Relaxed structures: Pm-3m TmTl(100) on Pnma SrHfO3(010)

5 cells of TmTl(100) on 2 of SrHfO3(010), with [02-1] along [101]; the film is strained by −1.4% and −1.7% in the plane and +3.5% along its normal. The learned potential PET-MAD placed the film on the substrate, for up to three pairs of terminations. DFT then relaxed up to 6 Å on each side of the interface, with the rest of the substrate held and the rest of the film rigid, and the same atoms of each slab alone.

The interface (20 Hf, 60 O, 20 Sr, 20 Tl and 20 Tm atoms), relaxed in r2SCAN+rVV10:
140
Lattice="5.7614 5.779 0 -5.7614 5.779 0 0 0 48" pbc="T T F"
O -2.52 2.734 6.853
O -0.359 5.622 6.852
O 5.402 5.622 6.852
O -2.52 8.513 6.853
Sr -0.113 3.11 6.996
Sr -2.763 5.997 6.992
Sr 2.999 5.997 6.992
Sr -0.113 8.889 6.996
O 1.177 1.712 8.614
O -4.055 4.602 8.615
O 1.706 4.602 8.615
O 1.177 7.491 8.614
Hf 0.015 0.022 8.848
Hf -2.896 2.91 8.848
Hf 2.866 2.91 8.848
Hf 0.015 5.801 8.848
O -1.184 4.08 9.136
O -1.693 6.971 9.136
O 4.068 6.971 9.136
O -1.184 9.859 9.136
Sr -0.018 2.741 10.948
O 2.497 2.986 10.931
Sr -2.86 5.629 10.947
Sr 2.902 5.629 10.947
O -5.375 5.875 10.931
O 0.386 5.875 10.931
Sr -0.018 8.52 10.948
O 2.497 8.765 10.931
O -1.258 4.152 12.671
O -1.622 7.042 12.671
O 4.139 7.042 12.671
O -1.259 9.931 12.671
Hf 0 0 12.962
Hf -2.881 2.889 12.962
Hf 2.881 2.889 12.962
Hf 0 5.779 12.962
O 1.258 1.627 13.254
O -4.139 4.516 13.254
O 1.622 4.516 13.254
O 1.259 7.406 13.254
O -2.488 2.81 14.999
Sr 0.03 3.031 14.999
O -0.393 5.7 14.999
O 5.369 5.7 14.999
Sr -2.91 5.92 14.999
Sr 2.851 5.92 14.999
O -2.488 8.589 14.999
Sr 0.03 8.81 14.999
O 1.258 1.627 16.744
O -4.139 4.516 16.744
O 1.622 4.516 16.744
O 1.259 7.406 16.744
Hf 0 0 17.035
Hf -2.881 2.889 17.035
Hf 2.881 2.889 17.035
Hf 0 5.779 17.035
O -1.258 4.152 17.327
O -1.622 7.042 17.327
O 4.139 7.042 17.327
O -1.259 9.931 17.327
Sr -0.03 2.748 19.072
O 2.488 2.969 19.072
Sr -2.851 5.638 19.072
Sr 2.91 5.638 19.072
O -5.369 5.858 19.072
O 0.393 5.858 19.072
Sr -0.03 8.527 19.072
O 2.488 8.748 19.072
O -1.227 4.122 20.897
O 4.094 7.006 20.893
O -1.217 9.896 20.928
O -1.657 7.008 20.955
Hf 2.83 2.878 21.11
Hf -5.726 5.782 21.101
Hf 0.042 5.756 21.099
Hf 2.849 8.66 21.137
O 1.158 1.725 21.298
O -4.075 4.593 21.342
O 1.719 4.609 21.271
O 1.187 7.472 21.332
Sr -0.126 8.702 23.041
Sr -0.12 2.915 23.13
Sr -2.736 5.731 23.133
Sr 2.981 5.837 23.057
O -2.633 2.88 23.191
O -0.168 5.659 23.167
O 5.521 5.838 23.169
O -2.739 8.688 23.178
O 0.986 9.68 24.98
O -3.837 6.748 25.134
O 1.93 6.726 25.073
Hf 2.795 2.893 25.234
O 0.984 3.84 25.197
Hf -5.661 5.809 25.204
Hf 0.103 5.791 25.225
O -1.13 7.48 25.181
O 4.044 4.57 25.307
O -1.107 1.697 25.427
O -1.709 4.611 25.369
Hf 2.78 8.711 25.404
Tm -0.311 8.876 26.741
Tm 3.101 5.928 26.904
Tm -0.177 2.994 27.034
Tm -2.587 5.946 26.981
Tl -5.268 5.66 28.249
Tl 0.346 6.253 28.158
Tl 2.795 2.975 28.515
Tm 2.125 8.796 28.681
Tl -0.871 4.112 29.714
Tl 4.059 6.811 29.681
Tm 1.768 5.301 30.805
Tm -1.471 6.839 30.799
Tm 1.031 1.822 30.869
Tm -0.495 10.06 30.938
Tm -2.845 3.155 31.582
Tl 2.994 3.132 32.978
Tl -0.463 4.287 32.978
Tl -3.92 5.443 32.978
Tl 4.146 6.599 32.978
Tl 0.689 7.755 32.978
Tm 0.689 1.976 34.896
Tm -2.767 3.132 34.896
Tm 1.842 5.443 34.896
Tm -1.615 6.599 34.896
Tm -0.463 10.066 34.896
Tl 2.997 3.136 36.905
Tl -0.46 4.291 36.905
Tl -3.916 5.447 36.905
Tl 4.15 6.603 36.905
Tl 0.693 7.759 36.905
Tm 0.689 1.977 38.832
Tm -2.768 3.132 38.832
Tm 1.841 5.444 38.832
Tm -1.616 6.6 38.832
Tm -0.463 10.067 38.832
Tl 2.995 3.13 40.651
Tl -0.462 4.286 40.651
Tl -3.919 5.442 40.651
Tl 4.147 6.598 40.651
Tl 0.69 7.753 40.651

The strained slab of Pm-3m TmTl(100) alone (20 Tl and 20 Tm atoms), relaxed in r2SCAN+rVV10:
40
Lattice="5.7614 5.779 0 -5.7614 5.779 0 0 0 26.88" pbc="T T F"
Tm 0.56 1.736 7.011
Tm 1.713 5.203 7.011
Tm -1.744 6.359 7.011
Tm 2.865 8.671 7.011
Tm -0.592 9.826 7.011
Tl 2.865 2.892 8.741
Tl -0.592 4.048 8.741
Tl -4.049 5.204 8.741
Tl 4.017 6.359 8.741
Tl 0.56 7.515 8.741
Tm 0.561 1.737 10.692
Tm 1.713 5.204 10.692
Tm -1.744 6.36 10.692
Tm 2.865 8.671 10.692
Tm -0.592 9.827 10.692
Tl 2.865 2.893 12.584
Tl -0.592 4.048 12.584
Tl -4.048 5.204 12.584
Tl 4.018 6.36 12.584
Tl 0.561 7.516 12.584
Tm 0.561 1.737 14.502
Tm 1.713 5.204 14.502
Tm -1.744 6.36 14.502
Tm 2.865 8.671 14.502
Tm -0.592 9.827 14.502
Tl 2.869 2.897 16.511
Tl -0.588 4.052 16.511
Tl -4.045 5.208 16.511
Tl 4.021 6.364 16.511
Tl 0.564 7.52 16.511
Tm 0.56 1.738 18.437
Tm 1.713 5.205 18.437
Tm -1.744 6.361 18.437
Tm 2.865 8.672 18.437
Tm -0.592 9.828 18.437
Tl 2.866 2.891 20.256
Tl -0.591 4.047 20.256
Tl -4.047 5.203 20.256
Tl 4.019 6.359 20.256
Tl 0.562 7.514 20.256

The interface (20 Hf, 60 O, 20 Sr, 20 Tl and 20 Tm atoms), relaxed in r2SCAN+rVV10:
140
Lattice="5.7614 5.779 0 -5.7614 5.779 0 0 0 48" pbc="T T F"
O -1.347 4.239 6.631
O -1.528 7.13 6.638
O 4.234 7.13 6.638
O -1.347 10.018 6.631
Hf -2.824 2.899 6.887
Hf -0.056 5.787 6.887
Hf 5.706 5.787 6.887
Hf -2.824 8.678 6.887
O 1.383 1.493 7.068
O -4.259 4.384 7.069
O 1.503 4.384 7.069
O 1.383 7.272 7.068
Sr 0.044 2.965 8.697
Sr -2.925 5.855 8.7
Sr 2.836 5.855 8.7
Sr 0.044 8.744 8.697
O -2.511 2.837 8.826
O -0.365 5.722 8.825
O 5.396 5.722 8.825
O -2.511 8.616 8.826
O 1.238 1.646 10.567
O -4.118 4.537 10.57
O 1.643 4.537 10.57
O 1.238 7.425 10.567
Hf 2.87 2.878 10.872
Hf 0.008 5.767 10.872
Hf 2.87 8.657 10.872
Hf 0.008 11.546 10.872
O -1.258 4.152 11.15
O -1.622 7.042 11.15
O 4.139 7.042 11.15
O -1.259 9.931 11.15
Sr -0.03 2.748 12.895
O 2.488 2.969 12.895
Sr -2.851 5.638 12.895
Sr 2.91 5.638 12.895
O -5.369 5.858 12.895
O 0.393 5.858 12.895
Sr -0.03 8.527 12.895
O 2.488 8.748 12.895
O -1.258 4.152 14.64
O -1.622 7.042 14.64
O 4.139 7.042 14.64
O -1.259 9.931 14.64
Hf 0 0 14.932
Hf -2.881 2.889 14.932
Hf 2.881 2.889 14.932
Hf 0 5.779 14.932
O 1.258 1.627 15.223
O -4.139 4.516 15.223
O 1.622 4.516 15.223
O 1.259 7.406 15.223
O -2.488 2.81 16.968
Sr 0.03 3.031 16.968
O -0.393 5.7 16.968
O 5.369 5.7 16.968
Sr -2.91 5.92 16.968
Sr 2.851 5.92 16.968
O -2.488 8.589 16.968
Sr 0.03 8.81 16.968
O 1.258 1.627 18.714
O -4.139 4.516 18.714
O 1.622 4.516 18.714
O 1.259 7.406 18.714
Hf 0 0 19.005
Hf -2.881 2.889 19.005
Hf 2.881 2.889 19.005
Hf 0 5.779 19.005
O -1.258 4.152 19.296
O -1.622 7.042 19.296
O 4.139 7.042 19.296
O -1.259 9.931 19.296
Sr -0.026 2.739 21.041
Sr 2.958 5.607 21.043
Sr -2.904 5.674 21.017
O 0.445 5.834 21.034
O -5.455 5.877 21.047
Sr -0.019 8.538 21.046
O 2.524 8.776 21.035
O 2.494 2.938 21.054
O -1.57 7.038 22.777
O -1.264 9.896 22.803
O -1.252 4.196 22.88
O 4.119 7.067 22.887
Hf -2.901 2.913 23.075
Hf 0.085 5.78 23.056
Hf 5.725 5.765 23.124
Hf -2.88 8.649 23.127
O -4.182 4.524 23.22
O 1.251 1.595 23.313
O 1.274 7.434 23.292
O 1.685 4.521 23.364
Sr -2.709 5.792 24.73
Sr -0.048 2.988 25.003
Sr -0.026 8.733 25.016
O 5.257 5.615 25.149
Sr 2.817 6.037 25.124
O -2.7 3.053 25.153
O -0.088 5.818 25.159
O -2.556 8.371 25.183
Tm -0.035 11.457 27.233
Tm -2.963 3.638 27.254
Tm 0.103 5.848 27.289
Tm -2.852 7.885 27.299
Tm -0.125 2.825 28.612
Tl 3.042 6.968 28.821
Tl -0.032 8.668 28.945
Tl 2.43 4.21 29.373
Tl -1.488 5.313 29.753
Tl -4.407 6.287 29.868
Tm -3.571 3.738 31.268
Tm 4.587 5.384 31.282
Tm 1.078 6.358 31.267
Tm -2.188 7.77 31.387
Tm 0.035 3.009 31.617
Tl 2.314 4.108 33.308
Tl -1.143 5.264 33.308
Tl -4.6 6.42 33.308
Tl 3.466 7.575 33.308
Tl 0.009 8.731 33.308
Tm 0.009 2.952 35.226
Tm -3.448 4.108 35.226
Tm 4.618 5.264 35.226
Tm 1.161 6.42 35.226
Tm -2.295 7.575 35.226
Tl 2.317 4.112 37.235
Tl -1.14 5.268 37.235
Tl -4.596 6.424 37.235
Tl 3.47 7.579 37.235
Tl 0.013 8.735 37.235
Tm 0.009 2.953 39.162
Tm -3.448 4.109 39.162
Tm 4.618 5.265 39.162
Tm 1.161 6.42 39.162
Tm -2.296 7.576 39.162
Tl 2.315 4.107 40.981
Tl -1.142 5.263 40.981
Tl -4.599 6.418 40.981
Tl 3.467 7.574 40.981
Tl 0.01 8.73 40.981

The interface (20 Hf, 60 O, 20 Sr, 20 Tl and 20 Tm atoms), relaxed in r2SCAN+rVV10:
140
Lattice="5.7614 5.779 0 -5.7614 5.779 0 0 0 48" pbc="T T F"
O -1.347 4.239 6.562
O -1.528 7.13 6.569
O 4.234 7.13 6.569
O -1.347 10.018 6.562
Hf -2.824 2.899 6.818
Hf -0.056 5.787 6.818
Hf 5.706 5.787 6.818
Hf -2.824 8.678 6.818
O 1.383 1.493 6.999
O -4.259 4.384 7
O 1.503 4.384 7
O 1.383 7.272 6.999
Sr 0.044 2.965 8.628
Sr -2.925 5.855 8.631
Sr 2.836 5.855 8.631
Sr 0.044 8.744 8.628
O -2.511 2.837 8.757
O -0.365 5.722 8.757
O 5.396 5.722 8.757
O -2.511 8.616 8.757
O 1.238 1.646 10.498
O -4.118 4.537 10.501
O 1.643 4.537 10.501
O 1.238 7.425 10.498
Hf 2.87 2.878 10.803
Hf 0.008 5.767 10.804
Hf 2.87 8.657 10.803
Hf 0.008 11.546 10.804
O -1.258 4.152 11.081
O -1.622 7.042 11.081
O 4.139 7.042 11.081
O -1.259 9.931 11.081
Sr -0.03 2.748 12.827
O 2.488 2.969 12.827
Sr -2.851 5.638 12.827
Sr 2.91 5.638 12.827
O -5.369 5.858 12.827
O 0.393 5.858 12.827
Sr -0.03 8.527 12.827
O 2.488 8.748 12.827
O -1.258 4.152 14.572
O -1.622 7.042 14.572
O 4.139 7.042 14.572
O -1.259 9.931 14.572
Hf 0 0 14.863
Hf -2.881 2.889 14.863
Hf 2.881 2.889 14.863
Hf 0 5.779 14.863
O 1.258 1.627 15.154
O -4.139 4.516 15.154
O 1.622 4.516 15.154
O 1.259 7.406 15.154
O -2.488 2.81 16.9
Sr 0.03 3.031 16.9
O -0.393 5.7 16.9
O 5.369 5.7 16.9
Sr -2.91 5.92 16.9
Sr 2.851 5.92 16.9
O -2.488 8.589 16.9
Sr 0.03 8.81 16.9
O 1.258 1.627 18.645
O -4.139 4.516 18.645
O 1.622 4.516 18.645
O 1.259 7.406 18.645
Hf 0 0 18.936
Hf -2.881 2.889 18.936
Hf 2.881 2.889 18.936
Hf 0 5.779 18.936
O -1.258 4.152 19.228
O -1.622 7.042 19.228
O 4.139 7.042 19.228
O -1.259 9.931 19.228
Sr -0.005 2.753 20.949
O 2.441 8.785 20.95
O 2.544 2.951 20.994
Sr -2.859 5.643 20.961
Sr 2.907 5.618 20.957
O 0.392 5.842 20.972
O -5.378 5.892 20.978
Sr -0.043 8.499 20.96
O -1.229 4.11 22.714
O 4.091 7.034 22.697
O -1.658 6.968 22.786
O -1.17 9.881 22.769
Hf -0.013 0.048 23.024
Hf 0.026 5.757 23.036
Hf 2.846 8.694 23.002
Hf -2.852 8.684 23.061
O 1.74 4.586 23.236
O 1.235 1.692 23.285
O -4.115 4.601 23.311
O 1.174 7.465 23.275
Sr -0.181 2.92 24.891
Sr -2.7 5.909 24.907
Sr 0.057 8.997 24.941
O -2.597 2.786 24.978
O -0.269 5.489 25.049
O 5.293 5.819 25.046
Sr 2.785 6.06 24.967
O -2.401 8.531 25.091
Tl -2.442 8.855 27.444
Tl 4.963 6.321 27.497
Tl -0.008 4.733 27.618
Tl 1.065 7.699 27.937
Tl -3.519 5.432 28.048
Tm -2.168 3.009 29.252
Tm 1.097 2.123 29.379
Tm 2.448 5.407 29.361
Tm -0.073 9.973 29.604
Tm -1.256 6.669 29.67
Tl -0.005 4.3 31.331
Tl 4.632 6.624 31.331
Tl 1.236 7.702 31.348
Tl -3.503 5.403 31.373
Tl -2.403 8.949 31.414
Tm 1.137 1.973 33.283
Tm -2.32 3.129 33.283
Tm 2.289 5.44 33.283
Tm -1.168 6.596 33.283
Tm -0.015 10.063 33.283
Tl -0.015 4.284 35.201
Tl -3.472 5.44 35.201
Tl 4.594 6.596 35.201
Tl 1.137 7.752 35.201
Tl -2.32 8.908 35.201
Tm 1.136 1.972 37.192
Tm -2.321 3.128 37.192
Tm 2.288 5.44 37.192
Tm -1.169 6.596 37.192
Tm -0.017 10.063 37.192
Tl -0.018 4.284 39.283
Tl -3.475 5.439 39.283
Tl 4.591 6.595 39.283
Tl 1.134 7.751 39.283
Tl -2.322 8.907 39.283
Tm 1.132 1.966 41.149
Tm -2.325 3.121 41.149
Tm 2.284 5.433 41.149
Tm -1.173 6.589 41.149
Tm -0.021 10.056 41.149

The strained slab of Pm-3m TmTl(100) alone (20 Tl and 20 Tm atoms), relaxed in r2SCAN+rVV10:
40
Lattice="5.7614 5.779 0 -5.7614 5.779 0 0 0 26.88" pbc="T T F"
Tl 0.002 4.267 6.835
Tl -3.455 5.422 6.835
Tl 4.611 6.578 6.835
Tl 1.154 7.734 6.835
Tl -2.303 8.89 6.835
Tm 1.154 1.956 8.598
Tm -2.303 3.111 8.598
Tm 2.306 5.423 8.598
Tm -1.151 6.579 8.598
Tm 0.001 10.046 8.598
Tl 0.002 4.268 10.473
Tl -3.454 5.423 10.473
Tl 4.611 6.579 10.473
Tl 1.155 7.735 10.473
Tl -2.302 8.891 10.473
Tm 1.154 1.955 12.389
Tm -2.302 3.111 12.389
Tm 2.307 5.422 12.389
Tm -1.15 6.578 12.389
Tm 0.002 10.046 12.389
Tl 0.002 4.267 14.308
Tl -3.455 5.422 14.308
Tl 4.611 6.578 14.308
Tl 1.155 7.734 14.308
Tl -2.302 8.89 14.308
Tm 1.153 1.954 16.298
Tm -2.304 3.11 16.298
Tm 2.306 5.422 16.298
Tm -1.151 6.578 16.298
Tm 0.001 10.045 16.298
Tl 0 4.266 18.389
Tl -3.457 5.421 18.389
Tl 4.609 6.577 18.389
Tl 1.152 7.733 18.389
Tl -2.305 8.889 18.389
Tm 1.149 1.948 20.255
Tm -2.308 3.103 20.255
Tm 2.302 5.415 20.255
Tm -1.155 6.571 20.255
Tm -0.003 10.038 20.255
